Relaxed surfaces of Nb5W3 (Cmmm)

Miller indices refer to the conventional cell with roughly a = 3.2 Å, b = 4.5 Å, c = 18.7 Å. A slab's termination, or an adsorbate's site, needn't be the most stable one. Unless it was free, the lattice is the bulk crystal's, which may come from another functional.

A (001) slab (Nb5W3), relaxed in r2SCAN with the first 4 atoms held:
8
Lattice="2.8047 0 0 -0.9428 2.6415 0 0 0 30.7912" pbc="T T F"
Nb 0 0 11.923
W 0.931 1.321 14.197
Nb 0 0 16.455
Nb 0.931 1.321 18.877
Nb 0 0 7.435
W 0.931 1.321 9.637
W 0 0 21.156
Nb 0.931 1.321 23.364

A (001) slab with N added as an adsorbate (NNb20W12), relaxed in r2SCAN with the first 24 atoms held:
33
Lattice="5.6094 0 0 -1.8857 5.2829 0 0 0 30.7912" pbc="T T F"
Nb 0 0 6.185
Nb 2.805 0 6.185
Nb -0.943 2.641 6.185
Nb 1.862 2.641 6.185
W 0.931 1.321 8.387
W 3.736 1.321 8.387
W -0.012 3.962 8.387
W 2.793 3.962 8.387
Nb 0 0 10.673
Nb 2.805 0 10.673
Nb -0.943 2.641 10.673
Nb 1.862 2.641 10.673
W 0.931 1.321 12.947
W 3.736 1.321 12.947
W -0.012 3.962 12.947
W 2.793 3.962 12.947
Nb 0 0 15.205
Nb 2.805 0 15.205
Nb -0.943 2.641 15.205
Nb 1.862 2.641 15.205
Nb 0.931 1.321 17.627
Nb 3.736 1.321 17.627
Nb -0.012 3.962 17.627
Nb 2.793 3.962 17.627
W 2.798 0.005 19.895
W -0.928 2.631 19.893
W 1.875 2.644 19.907
W 3.726 5.269 19.907
Nb 2.821 3.942 22.06
Nb 0.929 1.322 22.234
Nb 3.759 1.338 22.162
Nb -0.02 3.935 22.162
N -0.51 2.336 23.282

A (001) slab with N added as an adsorbate (NNb20W12), relaxed in r2SCAN with the first 24 atoms held:
33
Lattice="5.6094 0 0 -1.8857 5.2829 0 0 0 30.7912" pbc="T T F"
Nb 0 0 6.185
Nb 2.805 0 6.185
Nb -0.943 2.641 6.185
Nb 1.862 2.641 6.185
W 0.931 1.321 8.387
W 3.736 1.321 8.387
W -0.012 3.962 8.387
W 2.793 3.962 8.387
Nb 0 0 10.673
Nb 2.805 0 10.673
Nb -0.943 2.641 10.673
Nb 1.862 2.641 10.673
W 0.931 1.321 12.947
W 3.736 1.321 12.947
W -0.012 3.962 12.947
W 2.793 3.962 12.947
Nb 0 0 15.205
Nb 2.805 0 15.205
Nb -0.943 2.641 15.205
Nb 1.862 2.641 15.205
Nb 0.931 1.321 17.627
Nb 3.736 1.321 17.627
Nb -0.012 3.962 17.627
Nb 2.793 3.962 17.627
W 0 0 19.89
W 2.805 0 19.913
W -0.943 2.641 19.913
W 1.862 2.641 19.873
Nb 0.938 1.33 22.16
Nb 3.817 1.263 22.156
Nb -0.093 4.02 22.156
Nb 2.786 3.953 22.16
N 0 0 23.282

A (001) slab with O added as an adsorbate (Nb20OW12), relaxed in r2SCAN with the first 24 atoms held:
33
Lattice="5.6094 0 0 -1.8857 5.2829 0 0 0 30.7912" pbc="T T F"
Nb 0 0 6.185
Nb 2.805 0 6.185
Nb -0.943 2.641 6.185
Nb 1.862 2.641 6.185
W 0.931 1.321 8.387
W 3.736 1.321 8.387
W -0.012 3.962 8.387
W 2.793 3.962 8.387
Nb 0 0 10.673
Nb 2.805 0 10.673
Nb -0.943 2.641 10.673
Nb 1.862 2.641 10.673
W 0.931 1.321 12.947
W 3.736 1.321 12.947
W -0.012 3.962 12.947
W 2.793 3.962 12.947
Nb 0 0 15.205
Nb 2.805 0 15.205
Nb -0.943 2.641 15.205
Nb 1.862 2.641 15.205
Nb 0.931 1.321 17.627
Nb 3.736 1.321 17.627
Nb -0.012 3.962 17.627
Nb 2.793 3.962 17.627
W 2.804 0 19.907
W 5.603 0.004 19.913
W -0.943 2.642 19.907
W 1.87 2.636 19.894
Nb 0 3.954 22.067
Nb 0.92 1.316 22.169
Nb 3.75 1.31 22.159
Nb 2.793 3.974 22.169
O 5.243 0.258 23.352

A (001) slab with O added as an adsorbate (Nb20OW12), relaxed in r2SCAN with the first 24 atoms held:
33
Lattice="5.6094 0 0 -1.8857 5.2829 0 0 0 30.7912" pbc="T T F"
Nb 0 0 6.185
Nb 2.805 0 6.185
Nb -0.943 2.641 6.185
Nb 1.862 2.641 6.185
W 0.931 1.321 8.387
W 3.736 1.321 8.387
W -0.012 3.962 8.387
W 2.793 3.962 8.387
Nb 0 0 10.673
Nb 2.805 0 10.673
Nb -0.943 2.641 10.673
Nb 1.862 2.641 10.673
W 0.931 1.321 12.947
W 3.736 1.321 12.947
W -0.012 3.962 12.947
W 2.793 3.962 12.947
Nb 0 0 15.205
Nb 2.805 0 15.205
Nb -0.943 2.641 15.205
Nb 1.862 2.641 15.205
Nb 0.931 1.321 17.627
Nb 3.736 1.321 17.627
Nb -0.012 3.962 17.627
Nb 2.793 3.962 17.627
W 0 0 19.908
W 2.805 0 19.914
W -0.943 2.641 19.914
W 1.862 2.641 19.883
Nb 3.765 1.3 22.132
Nb -0.041 3.983 22.132
Nb 0.938 1.33 22.155
Nb 2.786 3.953 22.155
O 0 0 23.344

A (001) slab with O added as an adsorbate (Nb20OW12), relaxed in r2SCAN with the first 24 atoms held:
33
Lattice="5.6094 0 0 -1.8857 5.2829 0 0 0 30.7912" pbc="T T F"
Nb 0.931 1.321 6.178
Nb 3.736 1.321 6.178
Nb -0.012 3.962 6.178
Nb 2.793 3.962 6.178
W 0 0 8.385
W 2.805 0 8.385
W -0.943 2.641 8.385
W 1.862 2.641 8.385
Nb 0.931 1.321 10.664
Nb 3.736 1.321 10.664
Nb -0.012 3.962 10.664
Nb 2.793 3.962 10.664
Nb 0 0 13.086
Nb 2.805 0 13.086
Nb -0.943 2.641 13.086
Nb 1.862 2.641 13.086
W 0.931 1.321 15.345
W 3.736 1.321 15.345
W -0.012 3.962 15.345
W 2.793 3.962 15.345
Nb 0 0 17.619
Nb 2.805 0 17.619
Nb -0.943 2.641 17.619
Nb 1.862 2.641 17.619
W 0.939 1.315 19.892
W 3.735 1.322 19.904
W -0.013 3.963 19.904
W 2.787 3.967 19.908
Nb -0.932 2.634 22.059
Nb 1.861 2.655 22.161
Nb 0.93 5.275 22.153
Nb 3.711 5.279 22.161
O 2.414 4.229 23.342
